Relaxed surfaces of Sc2TaN3 (Pnma)

Miller indices refer to the conventional cell with roughly a = 6.3 Å, b = 4.4 Å, c = 9.5 Å. A slab's termination, or an adsorbate's site, needn't be the most stable one. Unless it was free, the lattice is the bulk crystal's, which may come from another functional.

A (010) slab with N added as an adsorbate (25 N, 16 Sc and 8 Ta atoms), relaxed in RPBE with the first 24 atoms held:
49
Lattice="6.3305 0 0 0 9.5072 0 0 0 21.6131" pbc="T T F"
Sc 5.524 0.807 6.237
N 0.788 2.359 6.158
N 3.953 2.394 6.158
Sc 2.358 3.946 6.237
N 0.721 5.504 6.235
N 4.012 5.488 6.156
Sc 2.371 7.122 6.243
Sc 5.537 7.139 6.243
N 0.847 8.773 6.156
N 3.886 8.757 6.235
Ta 2.339 0.808 6.396
Ta 5.505 3.945 6.396
N 2.367 0.797 8.391
N 5.49 0.766 8.387
N 2.324 3.987 8.387
N 5.533 3.957 8.391
N 2.357 7.123 8.376
N 5.522 7.138 8.376
Sc 0.758 2.36 8.473
Sc 3.923 2.393 8.473
Ta 0.786 5.556 8.524
Sc 3.942 5.552 8.458
Sc 0.777 8.708 8.458
Ta 3.951 8.705 8.524
Ta 2.375 0.785 10.629
Ta 5.54 3.951 10.634
N 3.918 8.752 10.644
Sc 5.531 0.784 10.736
N 0.791 2.377 10.743
Sc 2.394 3.954 10.672
N 4.007 5.524 10.743
N 0.787 5.56 10.748
Sc 2.41 7.144 10.686
Sc 5.524 7.205 10.681
N 3.974 2.386 10.751
N 0.831 8.748 10.754
Ta 0.815 5.59 12.738
N 2.418 0.773 12.809
Sc 3.958 2.345 12.926
Sc 0.784 2.374 12.912
N 5.588 4.002 12.857
Sc 3.965 5.537 12.942
N 2.321 7.057 12.947
N 5.546 0.797 12.957
N 2.312 4.028 12.956
N 5.609 7.07 12.97
Sc 0.812 8.721 12.983
Ta 3.973 8.692 13.36
N 3.868 8.714 15.108

A (010) slab with N added as an adsorbate (25 N, 16 Sc and 8 Ta atoms), relaxed in RPBE with the first 24 atoms held:
49
Lattice="6.3305 0 0 0 9.5072 0 0 0 21.6131" pbc="T T F"
Sc 5.524 0.807 6.237
N 0.788 2.359 6.158
N 3.953 2.394 6.158
Sc 2.358 3.946 6.237
N 0.721 5.504 6.235
N 4.012 5.488 6.156
Sc 2.371 7.122 6.243
Sc 5.537 7.139 6.243
N 0.847 8.773 6.156
N 3.886 8.757 6.235
Ta 2.339 0.808 6.396
Ta 5.505 3.945 6.396
N 2.367 0.797 8.391
N 5.49 0.766 8.387
N 2.324 3.987 8.387
N 5.533 3.957 8.391
N 2.357 7.123 8.376
N 5.522 7.138 8.376
Sc 0.758 2.36 8.473
Sc 3.923 2.393 8.473
Ta 0.786 5.556 8.524
Sc 3.942 5.552 8.458
Sc 0.777 8.708 8.458
Ta 3.951 8.705 8.524
Ta 2.355 0.781 10.627
Ta 5.53 3.947 10.612
Sc 5.549 0.768 10.742
N 0.788 2.375 10.738
N 3.976 2.388 10.742
Sc 2.39 3.954 10.657
N 4.012 5.523 10.733
N 0.778 5.556 10.737
Sc 2.397 7.161 10.679
Sc 5.548 7.227 10.698
N 3.935 8.748 10.735
N 0.842 8.762 10.727
N 2.4 0.844 12.716
Ta 0.809 5.576 12.724
N 2.317 6.99 12.84
Sc 0.769 2.376 12.896
Sc 3.949 2.377 12.908
N 5.579 4.002 12.852
Sc 3.965 5.543 12.91
N 2.303 4.025 12.956
N 5.515 0.777 13.069
N 5.617 7.089 13.051
Ta 3.932 8.735 13.223
Sc 0.978 8.705 13.317
N 2.917 8.732 14.72

A (010) slab (24 N, 16 Sc and 8 Ta atoms), relaxed in RPBE with the first 24 atoms held:
48
Lattice="6.3305 0 0 0 9.5072 0 0 0 21.6131" pbc="T T F"
Sc 5.524 0.807 6.237
N 0.788 2.359 6.158
N 3.953 2.394 6.158
Sc 2.358 3.946 6.237
N 0.721 5.504 6.235
N 4.012 5.488 6.156
Sc 2.371 7.122 6.243
Sc 5.537 7.139 6.243
N 0.847 8.773 6.156
N 3.886 8.757 6.235
Ta 2.339 0.808 6.396
Ta 5.505 3.945 6.396
N 2.367 0.797 8.391
N 5.49 0.766 8.387
N 2.324 3.987 8.387
N 5.533 3.957 8.391
N 2.357 7.123 8.376
N 5.522 7.138 8.376
Sc 0.758 2.36 8.473
Sc 3.923 2.393 8.473
Ta 0.786 5.556 8.524
Sc 3.942 5.552 8.458
Sc 0.777 8.708 8.458
Ta 3.951 8.705 8.524
Ta 2.382 0.796 10.582
Ta 5.547 3.956 10.583
Sc 2.409 7.115 10.641
Sc 5.575 7.144 10.641
Sc 5.553 0.798 10.656
N 0.809 2.368 10.738
N 3.974 2.385 10.737
Sc 2.388 3.956 10.657
N 4.007 5.519 10.73
N 0.8 5.55 10.722
N 0.842 8.741 10.73
N 3.965 8.709 10.725
Ta 0.827 5.558 12.72
Ta 3.995 8.703 12.72
N 2.447 0.747 12.879
Sc 0.795 2.368 12.871
Sc 3.96 2.386 12.871
N 5.611 4.005 12.88
Sc 3.973 5.559 12.879
Sc 0.809 8.7 12.879
N 5.487 0.734 12.957
N 2.322 4.018 12.958
N 2.377 7.111 12.956
N 5.544 7.149 12.956

A (010) slab (30 N, 20 Sc and 10 Ta atoms), relaxed in r2SCAN:
60
Lattice="6.2677 0 0 0 9.4151 0 0 0 23.7633" pbc="T T F"
N 5.397 0.712 7.411
N 2.381 0.75 7.406
N 2.263 3.996 7.411
N 5.515 3.957 7.406
N 5.484 7.045 7.434
N 2.35 7.078 7.434
Sc 0.788 2.33 7.459
Sc 3.922 2.378 7.459
Sc 3.905 5.523 7.457
Sc 0.771 8.6 7.457
Ta 0.756 5.471 7.657
Ta 3.89 8.652 7.657
Ta 2.353 0.811 9.626
N 0.787 2.357 9.625
N 3.921 2.35 9.625
Ta 5.486 3.897 9.626
N 3.966 5.457 9.628
N 0.832 8.666 9.628
Sc 5.496 0.797 9.675
Sc 2.363 3.91 9.675
N 0.775 5.485 9.708
Sc 2.362 7.034 9.678
Sc 5.496 7.089 9.678
N 3.908 8.638 9.708
N 2.384 0.772 11.882
N 5.457 0.768 11.882
Sc 0.78 2.32 11.882
Sc 3.914 2.387 11.882
N 2.323 3.94 11.882
N 5.518 3.936 11.882
Ta 0.782 5.508 11.882
Sc 3.933 5.479 11.882
N 2.348 7.061 11.882
N 5.482 7.062 11.882
Sc 0.8 8.644 11.882
Ta 3.916 8.614 11.882
Ta 2.353 0.811 14.137
Sc 5.496 0.797 14.088
N 0.787 2.357 14.138
N 3.921 2.35 14.138
Sc 2.363 3.91 14.088
Ta 5.486 3.897 14.137
N 0.775 5.485 14.055
N 3.966 5.457 14.135
Sc 2.362 7.034 14.085
Sc 5.496 7.089 14.085
N 3.908 8.638 14.055
N 0.832 8.666 14.135
Ta 0.756 5.471 16.106
Ta 3.89 8.652 16.106
Sc 0.788 2.33 16.304
Sc 3.922 2.378 16.304
Sc 3.905 5.523 16.306
N 5.484 7.045 16.329
N 2.35 7.078 16.329
Sc 0.771 8.6 16.306
N 5.397 0.712 16.353
N 2.381 0.75 16.357
N 2.263 3.996 16.353
N 5.515 3.957 16.357

A (010) slab with N6Sc4 beyond the crystal's formula (60 N, 40 Sc and 18 Ta atoms), relaxed in r2SCAN:
118
Lattice="9.4151 0 0 0 12.5354 0 0 0 23.7633" pbc="T T F"
N 3.979 0.733 7.395
N 7.009 0.727 7.449
N 0.711 0.817 7.399
Sc 2.384 2.295 7.437
Sc 5.492 2.456 7.396
N 7.264 3.722 7.408
N 3.797 3.794 7.428
N 0.756 3.894 7.416
Sc 2.421 5.403 7.416
Sc 8.54 5.513 7.401
N 0.71 7.164 7.423
N 7.249 7.256 7.424
Sc 5.541 8.565 7.423
N 0.755 10.193 7.41
N 4.014 10.273 7.404
Sc 2.342 8.66 7.457
N 7.065 10.194 7.468
Sc 2.333 11.742 7.473
Sc 8.606 11.769 7.453
N 3.826 7.16 7.58
Ta 8.704 2.393 7.67
Ta 8.675 8.641 7.673
Ta 5.45 11.795 7.659
Ta 3.926 7.019 9.534
Ta 3.886 0.784 9.619
N 5.456 2.324 9.592
N 2.341 2.357 9.643
Ta 0.794 3.897 9.604
Sc 3.931 3.925 9.559
Sc 6.995 3.94 9.624
N 8.649 5.43 9.592
N 2.373 5.485 9.591
Sc 7.037 6.999 9.622
N 5.455 8.548 9.609
N 2.354 8.613 9.621
N 8.656 11.715 9.629
N 2.363 11.757 9.644
Sc 0.803 0.767 9.689
Sc 7.074 0.79 9.671
N 8.626 2.358 9.713
Sc 0.796 7.028 9.665
N 8.638 8.626 9.693
Ta 0.827 10.222 9.666
Sc 3.912 10.174 9.677
Sc 7.038 10.176 9.681
N 5.489 11.763 9.703
N 5.416 5.553 9.776
N 0.762 0.831 11.882
N 3.939 0.763 11.882
N 7.059 0.807 11.882
Sc 5.468 2.348 11.882
Sc 2.4 2.363 11.882
Ta 8.605 2.391 11.882
N 0.768 3.896 11.882
N 7.034 3.945 11.882
N 3.957 3.963 11.882
Ta 5.52 5.441 11.882
Sc 2.33 5.473 11.882
Sc 8.623 5.483 11.882
N 3.942 7.008 11.882
N 7.046 7.033 11.882
N 0.775 7.069 11.882
Sc 2.379 8.63 11.882
Sc 5.484 8.594 11.882
Ta 8.625 8.62 11.882
N 0.77 10.159 11.882
N 3.941 10.198 11.882
N 7.054 10.182 11.882
Sc 8.637 11.744 11.882
Sc 2.336 11.764 11.882
Ta 5.498 11.76 11.882
N 5.416 5.553 13.988
Sc 0.803 0.767 14.074
Ta 3.886 0.784 14.144
Sc 7.074 0.79 14.093
N 2.341 2.357 14.12
N 8.626 2.358 14.051
Sc 6.995 3.94 14.139
Sc 0.796 7.028 14.098
Sc 7.037 6.999 14.141
N 2.354 8.613 14.142
N 8.638 8.626 14.07
Ta 0.827 10.222 14.098
Sc 3.912 10.174 14.086
Sc 7.038 10.176 14.082
N 8.656 11.715 14.134
N 2.363 11.757 14.119
N 5.489 11.763 14.06
N 5.456 2.324 14.172
Ta 0.794 3.897 14.159
Sc 3.931 3.925 14.204
N 8.649 5.43 14.172
N 2.373 5.485 14.172
Ta 3.926 7.019 14.229
N 5.455 8.548 14.155
Ta 8.704 2.393 16.094
Ta 8.675 8.641 16.09
Ta 5.45 11.795 16.105
N 3.826 7.16 16.183
N 7.009 0.727 16.315
Sc 2.384 2.295 16.326
N 3.797 3.794 16.335
N 0.756 3.894 16.347
Sc 2.421 5.403 16.347
N 0.71 7.164 16.34
N 7.249 7.256 16.339
Sc 5.541 8.565 16.34
Sc 2.342 8.66 16.306
N 7.065 10.194 16.295
Sc 2.333 11.742 16.29
Sc 8.606 11.769 16.31
N 3.979 0.733 16.368
N 0.711 0.817 16.364
Sc 5.492 2.456 16.368
N 7.264 3.722 16.356
Sc 8.54 5.513 16.362
N 0.755 10.193 16.353
N 4.014 10.273 16.359

A (010) slab with N3Ta beyond the crystal's formula (60 N, 38 Sc and 20 Ta atoms), relaxed in r2SCAN:
118
Lattice="9.4151 0 0 0 12.5354 0 0 0 23.7633" pbc="T T F"
N 3.943 0.77 7.407
N 7.056 0.775 7.42
N 0.716 0.869 7.418
Sc 5.534 2.355 7.438
N 7.138 3.87 7.44
N 4.139 3.952 7.431
Sc 8.675 5.491 7.442
N 0.572 7.26 7.42
Sc 2.37 8.513 7.429
N 0.751 10.177 7.406
N 7.068 10.203 7.433
N 3.988 10.266 7.411
Sc 2.378 2.441 7.454
N 7.024 7.031 7.453
N 4.051 7.088 7.459
Sc 5.527 8.65 7.451
Sc 2.336 11.749 7.453
Sc 8.606 11.773 7.451
N 0.645 3.78 7.574
Ta 5.358 5.52 7.636
Ta 8.613 2.326 7.675
Ta 8.657 8.688 7.662
Ta 5.461 11.786 7.657
Ta 3.931 0.794 9.598
N 5.463 2.296 9.636
N 2.363 2.353 9.607
Sc 3.898 3.928 9.642
N 8.672 5.438 9.614
Sc 0.823 7.005 9.622
Ta 3.844 6.983 9.583
N 2.333 8.61 9.6
N 5.456 8.571 9.638
Ta 0.796 10.164 9.602
N 2.36 11.748 9.617
N 8.681 11.699 9.63
Sc 7.064 0.746 9.665
Sc 0.805 0.77 9.679
N 8.651 2.365 9.686
Sc 7.031 3.907 9.674
Ta 0.885 3.997 9.651
N 2.354 5.479 9.686
N 5.488 5.493 9.693
Sc 7.084 7.048 9.664
N 8.63 8.625 9.719
Sc 3.911 10.159 9.653
Sc 7.022 10.199 9.675
N 5.464 11.752 9.728
N 3.941 0.744 11.882
N 0.779 0.809 11.882
N 7.078 0.796 11.882
Sc 5.48 2.336 11.882
Ta 8.585 2.303 11.882
Sc 2.407 2.364 11.882
N 0.774 3.893 11.882
N 3.958 3.946 11.882
N 7.061 3.924 11.882
Sc 2.336 5.497 11.882
Ta 5.475 5.479 11.882
Sc 8.654 5.477 11.882
N 3.951 7.023 11.882
N 7.049 7.038 11.882
N 0.746 7.101 11.882
Sc 2.376 8.601 11.882
Sc 5.474 8.602 11.882
Ta 8.625 8.637 11.882
N 0.775 10.143 11.882
N 3.938 10.205 11.882
N 7.071 10.167 11.882
Sc 2.333 11.748 11.882
Sc 8.647 11.736 11.882
Ta 5.527 11.762 11.882
N 8.63 8.625 14.044
N 5.464 11.752 14.035
Sc 7.064 0.746 14.098
Sc 0.805 0.77 14.084
N 5.463 2.296 14.127
N 8.651 2.365 14.077
Sc 3.898 3.928 14.122
Sc 7.031 3.907 14.089
Ta 0.885 3.997 14.112
N 8.672 5.438 14.15
N 2.354 5.479 14.077
N 5.488 5.493 14.07
Sc 0.823 7.005 14.141
Sc 7.084 7.048 14.1
N 5.456 8.571 14.126
Sc 3.911 10.159 14.11
Sc 7.022 10.199 14.088
N 2.36 11.748 14.146
N 8.681 11.699 14.134
Ta 3.931 0.794 14.165
N 2.363 2.353 14.157
Ta 3.844 6.983 14.18
N 2.333 8.61 14.164
Ta 0.796 10.164 14.161
Ta 8.613 2.326 16.088
Ta 5.358 5.52 16.127
Ta 8.657 8.688 16.102
Ta 5.461 11.786 16.107
N 0.645 3.78 16.189
N 7.056 0.775 16.344
N 0.716 0.869 16.346
Sc 2.378 2.441 16.309
Sc 5.534 2.355 16.326
N 7.138 3.87 16.323
N 4.139 3.952 16.332
Sc 8.675 5.491 16.322
N 7.024 7.031 16.31
N 4.051 7.088 16.304
N 0.572 7.26 16.344
Sc 2.37 8.513 16.334
Sc 5.527 8.65 16.313
N 7.068 10.203 16.33
Sc 2.336 11.749 16.311
Sc 8.606 11.773 16.312
N 3.943 0.77 16.356
N 0.751 10.177 16.357
N 3.988 10.266 16.352

A (010) slab with N6Sc4 beyond the crystal's formula (30 N, 20 Sc and 8 Ta atoms), relaxed in r2SCAN:
58
Lattice="6.2677 0 0 0 9.4151 0 0 0 23.7633" pbc="T T F"
N 5.446 0.734 7.412
Sc 3.912 2.315 7.441
Sc 0.836 2.44 7.412
N 2.468 3.803 7.431
Sc 3.855 5.49 7.392
Sc 0.786 8.571 7.431
N 2.351 0.769 7.541
N 5.326 7.25 7.463
N 2.503 7.253 7.453
N 5.416 3.83 7.605
Ta 3.945 8.62 7.663
Ta 5.501 3.922 9.532
N 0.784 2.363 9.596
Sc 2.335 3.934 9.555
N 3.96 5.456 9.583
Sc 2.321 6.997 9.616
Sc 5.538 7.004 9.613
N 0.825 8.641 9.617
Ta 2.316 0.825 9.735
Sc 5.507 0.802 9.685
N 3.918 2.349 9.652
N 3.896 8.635 9.655
N 0.712 5.425 9.793
N 2.347 0.812 11.882
N 5.438 0.767 11.882
Sc 0.768 2.363 11.882
Sc 3.895 2.405 11.882
N 2.307 3.969 11.882
N 5.506 3.951 11.882
Ta 0.827 5.521 11.882
Sc 3.921 5.482 11.882
N 2.334 7.024 11.882
N 5.471 7.055 11.882
Sc 0.772 8.622 11.882
Ta 3.894 8.586 11.882
Ta 2.316 0.825 14.029
N 0.712 5.425 13.97
Sc 5.507 0.802 14.079
N 3.918 2.349 14.112
Sc 2.321 6.997 14.147
N 0.825 8.641 14.147
N 3.896 8.635 14.108
N 0.784 2.363 14.167
Sc 2.335 3.934 14.208
Ta 5.501 3.922 14.232
N 3.96 5.456 14.181
Sc 5.538 7.004 14.151
Ta 3.945 8.62 16.101
N 2.351 0.769 16.223
N 5.416 3.83 16.159
Sc 3.912 2.315 16.323
N 2.468 3.803 16.332
N 5.326 7.25 16.3
N 2.503 7.253 16.31
Sc 0.786 8.571 16.332
N 5.446 0.734 16.351
Sc 0.836 2.44 16.352
Sc 3.855 5.49 16.371

A (010) slab with NSc2Ta beyond the crystal's formula (58 N, 40 Sc and 20 Ta atoms), relaxed in r2SCAN:
118
Lattice="6.2677 0 0 0 18.8303 0 0 0 23.7633" pbc="T T F"
N 5.416 0.725 7.395
N 2.397 0.752 7.442
N 2.272 3.992 7.418
N 5.513 3.953 7.427
N 5.49 7.038 7.417
N 2.352 7.088 7.409
N 5.385 10.121 7.359
N 2.378 10.151 7.378
Sc 0.779 11.736 7.44
N 2.256 13.406 7.405
N 5.521 13.376 7.389
Sc 3.901 14.926 7.44
N 2.338 16.47 7.407
N 5.479 16.468 7.408
Sc 0.78 18.02 7.446
Sc 0.79 2.342 7.465
Sc 3.925 2.388 7.463
Sc 3.905 5.546 7.465
Sc 0.758 8.589 7.462
Ta 3.867 8.693 7.498
Sc 3.922 11.786 7.454
Ta 0.765 14.879 7.635
Ta 3.915 18.052 7.616
Ta 0.747 5.481 7.663
N 0.799 2.359 9.625
N 3.923 2.362 9.618
Ta 5.494 3.949 9.636
N 3.966 5.47 9.647
N 0.817 8.657 9.641
Ta 2.397 10.182 9.643
N 0.774 11.745 9.602
N 3.921 11.758 9.635
Ta 5.452 13.278 9.608
N 3.965 14.86 9.608
N 3.922 18.042 9.603
N 0.834 18.081 9.607
Ta 2.351 0.798 9.683
Sc 5.502 0.804 9.663
Sc 2.367 3.926 9.679
N 0.794 5.524 9.716
Sc 2.368 7.061 9.685
Sc 5.512 7.08 9.691
Sc 5.491 10.194 9.658
Sc 2.358 13.299 9.662
N 0.765 14.884 9.681
Sc 2.364 16.444 9.659
Sc 5.508 16.493 9.674
Ta 3.888 18.051 11.708
N 2.379 0.777 11.897
N 5.452 0.761 11.869
Sc 0.776 2.319 11.889
Sc 3.923 2.382 11.897
N 2.317 3.947 11.889
N 5.521 3.943 11.9
Ta 0.787 5.524 11.862
Sc 3.93 5.491 11.896
N 2.351 7.067 11.907
N 5.462 7.079 11.893
Sc 0.788 8.639 11.877
N 2.379 10.192 11.866
N 5.452 10.176 11.894
Sc 0.776 11.734 11.874
Sc 3.923 11.798 11.866
N 2.317 13.362 11.874
N 5.521 13.359 11.863
Ta 0.787 14.939 11.901
Sc 3.93 14.906 11.867
N 2.351 16.482 11.856
N 5.462 16.494 11.87
Sc 0.788 18.054 11.886
Ta 3.888 8.636 12.055
N 0.794 14.939 14.047
Ta 2.397 0.767 14.12
Sc 5.491 0.779 14.105
N 3.921 2.343 14.129
Sc 2.358 3.884 14.101
N 0.765 5.469 14.083
Sc 2.364 7.029 14.104
Sc 5.508 7.077 14.09
Ta 2.351 10.214 14.08
Sc 5.502 10.219 14.1
N 0.799 11.774 14.139
N 3.923 11.777 14.146
Sc 2.367 13.341 14.085
Ta 5.494 13.364 14.128
N 3.966 14.885 14.117
Sc 2.368 16.476 14.078
Sc 5.512 16.495 14.073
N 0.817 18.072 14.122
N 0.774 2.329 14.161
Ta 5.452 3.863 14.155
N 3.965 5.445 14.155
N 3.922 8.627 14.161
N 0.834 8.666 14.156
Ta 0.765 5.464 16.128
Ta 3.915 8.636 16.147
Ta 0.747 14.896 16.1
Sc 0.779 2.32 16.323
Sc 3.922 2.371 16.309
Sc 3.901 5.51 16.324
Sc 0.78 8.605 16.318
N 2.397 10.167 16.322
Sc 0.79 11.757 16.298
Sc 3.925 11.803 16.3
N 2.272 13.407 16.345
N 5.513 13.368 16.336
Sc 3.905 14.961 16.299
N 5.49 16.453 16.346
Sc 0.758 18.004 16.301
Ta 3.867 18.108 16.265
N 2.378 0.736 16.385
N 5.385 0.706 16.404
N 2.256 3.991 16.359
N 5.521 3.961 16.374
N 2.338 7.055 16.357
N 5.479 7.053 16.355
N 5.416 10.14 16.368
N 2.352 16.503 16.354

A (010) slab with H added as an adsorbate (1 H, 24 N, 16 Sc and 8 Ta atoms), relaxed in RPBE with the first 24 atoms held:
49
Lattice="6.3305 0 0 0 9.5072 0 0 0 21.6131" pbc="T T F"
Sc 5.524 0.807 6.237
N 0.788 2.359 6.158
N 3.953 2.394 6.158
Sc 2.358 3.946 6.237
N 0.721 5.504 6.235
N 4.012 5.488 6.156
Sc 2.371 7.122 6.243
Sc 5.537 7.139 6.243
N 0.847 8.773 6.156
N 3.886 8.757 6.235
Ta 2.339 0.808 6.396
Ta 5.505 3.945 6.396
N 2.367 0.797 8.391
N 5.49 0.766 8.387
N 2.324 3.987 8.387
N 5.533 3.957 8.391
N 2.357 7.123 8.376
N 5.522 7.138 8.376
Sc 0.758 2.36 8.473
Sc 3.923 2.393 8.473
Ta 0.786 5.556 8.524
Sc 3.942 5.552 8.458
Sc 0.777 8.708 8.458
Ta 3.951 8.705 8.524
Ta 2.37 0.798 10.591
Ta 5.557 3.966 10.61
Sc 5.555 0.796 10.656
N 0.807 2.365 10.744
N 3.97 2.383 10.737
Sc 2.373 3.967 10.671
N 0.792 5.536 10.713
N 4.007 5.513 10.738
Sc 2.377 7.074 10.658
Sc 5.584 7.125 10.655
N 0.841 8.736 10.733
N 3.953 8.694 10.727
Ta 3.983 8.686 12.71
N 5.601 3.987 12.843
N 2.433 0.74 12.869
Sc 0.789 2.36 12.886
Sc 3.949 2.376 12.868
N 2.328 3.999 12.949
Ta 0.832 5.528 12.908
Sc 3.975 5.558 12.912
N 2.4 7.126 12.938
N 5.511 7.164 12.926
Sc 0.798 8.692 12.899
N 5.478 0.723 12.951
H 0.735 5.592 14.753

A (010) slab with OH added as an adsorbate (1 H, 24 N, 1 O, 16 Sc and 8 Ta atoms), relaxed in RPBE with the first 24 atoms held:
50
Lattice="6.3305 0 0 0 9.5072 0 0 0 21.6131" pbc="T T F"
Sc 5.524 0.807 6.237
N 0.788 2.359 6.158
N 3.953 2.394 6.158
Sc 2.358 3.946 6.237
N 0.721 5.504 6.235
N 4.012 5.488 6.156
Sc 2.371 7.122 6.243
Sc 5.537 7.139 6.243
N 0.847 8.773 6.156
N 3.886 8.757 6.235
Ta 2.339 0.808 6.396
Ta 5.505 3.945 6.396
N 2.367 0.797 8.391
N 5.49 0.766 8.387
N 2.324 3.987 8.387
N 5.533 3.957 8.391
N 2.357 7.123 8.376
N 5.522 7.138 8.376
Sc 0.758 2.36 8.473
Sc 3.923 2.393 8.473
Ta 0.786 5.556 8.524
Sc 3.942 5.552 8.458
Sc 0.777 8.708 8.458
Ta 3.951 8.705 8.524
Ta 2.373 0.801 10.594
Ta 5.551 3.964 10.598
Sc 5.587 7.127 10.649
Sc 5.555 0.797 10.651
N 0.807 2.368 10.738
N 3.968 2.386 10.735
Sc 2.371 3.97 10.671
N 4.004 5.515 10.732
Sc 2.38 7.083 10.651
N 0.84 8.74 10.73
N 3.957 8.697 10.722
N 0.789 5.537 10.768
Ta 3.986 8.689 12.706
N 5.596 3.988 12.818
N 2.434 0.747 12.867
Sc 0.786 2.363 12.872
Sc 3.95 2.381 12.867
Sc 3.975 5.564 12.891
N 2.415 7.147 12.919
N 5.514 7.17 12.931
Sc 0.804 8.701 12.892
N 5.481 0.732 12.951
N 2.331 4.002 12.964
Ta 0.82 5.541 12.958
O 0.69 5.623 14.96
H 1.311 5.105 15.492

A (010) slab with OH added as an adsorbate (1 H, 24 N, 1 O, 16 Sc and 8 Ta atoms), relaxed in RPBE with the first 24 atoms held:
50
Lattice="6.3305 0 0 0 9.5072 0 0 0 21.6131" pbc="T T F"
Sc 5.524 0.807 6.237
N 0.788 2.359 6.158
N 3.953 2.394 6.158
Sc 2.358 3.946 6.237
N 0.721 5.504 6.235
N 4.012 5.488 6.156
Sc 2.371 7.122 6.243
Sc 5.537 7.139 6.243
N 0.847 8.773 6.156
N 3.886 8.757 6.235
Ta 2.339 0.808 6.396
Ta 5.505 3.945 6.396
N 2.367 0.797 8.391
N 5.49 0.766 8.387
N 2.324 3.987 8.387
N 5.533 3.957 8.391
N 2.357 7.123 8.376
N 5.522 7.138 8.376
Sc 0.758 2.36 8.473
Sc 3.923 2.393 8.473
Ta 0.786 5.556 8.524
Sc 3.942 5.552 8.458
Sc 0.777 8.708 8.458
Ta 3.951 8.705 8.524
Ta 2.343 0.833 10.612
Ta 5.564 3.929 10.613
Sc 2.405 7.115 10.635
Sc 5.566 7.15 10.637
Sc 5.572 0.822 10.675
N 0.806 2.372 10.733
N 3.971 2.386 10.75
Sc 2.375 3.939 10.675
N 4.009 5.518 10.722
N 0.797 5.552 10.728
N 0.838 8.748 10.733
N 3.959 8.718 10.723
Ta 0.828 5.558 12.719
Ta 3.988 8.713 12.71
N 2.448 0.741 12.828
N 5.606 4.021 12.846
N 5.439 0.703 12.934
Sc 3.951 2.384 12.889
N 2.327 4.057 12.937
Sc 3.969 5.564 12.878
N 2.368 7.119 12.948
N 5.541 7.15 12.943
Sc 0.799 8.706 12.89
Sc 0.788 2.393 13.271
O 0.798 2.276 15.193
H 0.77 2.25 16.154

A (010) slab with O added as an adsorbate (24 N, 1 O, 16 Sc and 8 Ta atoms), relaxed in r2SCAN with the first 24 atoms held:
49
Lattice="6.2677 0 0 0 9.4151 0 0 0 21.5475" pbc="T T F"
Sc 5.463 0.795 6.227
N 0.776 2.335 6.165
N 3.91 2.372 6.165
Sc 2.329 3.912 6.227
N 3.961 5.441 6.169
N 0.71 5.451 6.242
Sc 2.342 7.049 6.24
Sc 5.476 7.073 6.24
N 0.827 8.682 6.169
N 3.844 8.671 6.242
Ta 2.314 0.805 6.387
Ta 5.448 3.903 6.387
N 2.337 0.793 8.36
N 5.435 0.761 8.362
Sc 0.747 2.34 8.448
Sc 3.881 2.367 8.448
N 2.301 3.946 8.362
N 5.471 3.915 8.36
Sc 3.9 5.498 8.435
N 2.331 7.055 8.357
N 5.464 7.068 8.357
Sc 0.767 8.624 8.435
Ta 0.768 5.491 8.514
Ta 3.902 8.631 8.514
Ta 2.372 0.764 10.554
Sc 5.481 0.781 10.646
Sc 2.366 3.917 10.613
Ta 5.488 3.923 10.565
Sc 2.391 7.07 10.618
Sc 5.467 7.13 10.62
N 0.794 2.349 10.696
N 3.933 2.364 10.694
N 0.781 5.515 10.703
N 3.962 5.473 10.693
N 0.826 8.662 10.694
N 3.899 8.65 10.69
Ta 0.806 5.522 12.661
N 2.412 0.753 12.763
Sc 0.782 2.344 12.825
Sc 3.918 2.351 12.828
N 5.542 3.969 12.789
N 5.459 0.76 12.873
N 2.291 3.987 12.874
Sc 3.925 5.5 12.851
N 2.321 7.02 12.867
N 5.525 7.039 12.878
Sc 0.802 8.625 12.86
Ta 3.942 8.635 13.18
O 3.869 8.619 14.919

A (010) slab (24 N, 16 Sc and 8 Ta atoms), relaxed in r2SCAN with the first 24 atoms held:
48
Lattice="6.2677 0 0 0 9.4151 0 0 0 21.5475" pbc="T T F"
Sc 5.463 0.795 6.227
N 0.776 2.335 6.165
N 3.91 2.372 6.165
Sc 2.329 3.912 6.227
N 3.961 5.441 6.169
N 0.71 5.451 6.242
Sc 2.342 7.049 6.24
Sc 5.476 7.073 6.24
N 0.827 8.682 6.169
N 3.844 8.671 6.242
Ta 2.314 0.805 6.387
Ta 5.448 3.903 6.387
N 2.337 0.793 8.36
N 5.435 0.761 8.362
Sc 0.747 2.34 8.448
Sc 3.881 2.367 8.448
N 2.301 3.946 8.362
N 5.471 3.915 8.36
Sc 3.9 5.498 8.435
N 2.331 7.055 8.357
N 5.464 7.068 8.357
Sc 0.767 8.624 8.435
Ta 0.768 5.491 8.514
Ta 3.902 8.631 8.514
Ta 2.368 0.78 10.529
Ta 5.501 3.926 10.53
Sc 5.5 0.79 10.613
Sc 2.366 3.918 10.613
Sc 2.388 7.049 10.601
Sc 5.522 7.073 10.601
N 0.804 2.345 10.693
N 3.938 2.362 10.692
N 0.798 5.5 10.689
N 3.966 5.468 10.689
N 3.931 8.621 10.689
N 0.834 8.655 10.689
Ta 0.821 5.507 12.663
Ta 3.956 8.616 12.663
N 2.426 0.741 12.807
Sc 0.793 2.341 12.81
Sc 3.926 2.367 12.809
N 5.56 3.967 12.807
Sc 3.938 5.503 12.825
Sc 0.804 8.62 12.825
N 5.442 0.732 12.88
N 2.308 3.975 12.88
N 2.357 7.042 12.884
N 5.491 7.08 12.884
